Computed properties of La4Ga2Pb3Ge3 (C2)

This crystal was derived from La2GaSi3 (Imm2; itself a constructed crystal) by replacing 50% of the Si by Ge in an ordered pattern, then replacing Si by Pb.

How was it computed?
The geometry is from r2SCAN (500 eV cutoff) under symmetry constraints. Values from the hybrid HSE06 and PBEsol follow a separate relaxation.

Computing times, on virtual CPUs of a shared AMD EPYC server
Method | k-points | One run
r2SCAN | 6×6×6 | 4.5 min on 2 CPUs
PBEsol | 6×6×6 | 3.2 min on 1 CPU
r2SCAN+SOC | 6×6×6 | 5.7 min on 8 CPUs
HSE06 | 6×6×6 | 2.1 min on 16 CPUs
HISS | 6×6×6 | 1.8 min on 16 CPUs
One run is the wall time to compute the 12-atom cell from scratch, at fixed geometry with those k-points, plus any analysis of its bands, orbitals and charges, which differs between methods.

The cell's proportions changed by 24% as it relaxed. A machine-learned potential finds that this structure, once disturbed, distorts and gains at least 14 meV per atom. HSE06 tends to make a metal's bands too wide and its moments too large, so a GGA is often nearer to measurement. The density of states is a broadened average over interpolated bands, and can be 20% or more from the value at the Fermi level itself.

Where are the atoms?
The crystal is monoclinic (C2). Its primitive cell in extended XYZ format, in Å:
12
Lattice="4.417 4.334 0 4.4156 -4.3327 0 -2.2085 -2.167 -8.6434" pbc="T T T"
Ge -0.009 -0.02 -7.623
Ge 4.425 0.021 -7.623
Ge 4.417 2.167 -2.808
Pb 4.416 -2.166 -5.886
Pb 0 -2.167 -5.786
Pb 4.416 -2.166 -2.768
Ga 2.063 -2.165 -1.435
Ga 2.354 2.166 -1.435
La 4.417 4.33 -0.008
La 4.416 0.005 -0.008
La 6.624 0.001 -4.122
La 2.208 0 -4.138

What does the calculation predict?
Property | r2SCAN | HSE06 | PBEsol
Formation energy (eV/atom) | −0.630 | −0.613 | −0.547
Volume per atom (Å³) | 27.57 | 27.41 | 26.57
Density of states within 0.4 eV of E_F (states/eV per atom) | 0.45 | 0.39 | 0.49
Highest phonon at Γ (cm⁻¹) | 228 | n/a | 236

It has no band gap in r2SCAN. It has none in HSE06 or HISS either.

What is known of its stability?
At 0 K, r2SCAN finds it unstable, with imaginary vibration at the zone centre (down to 29i cm⁻¹).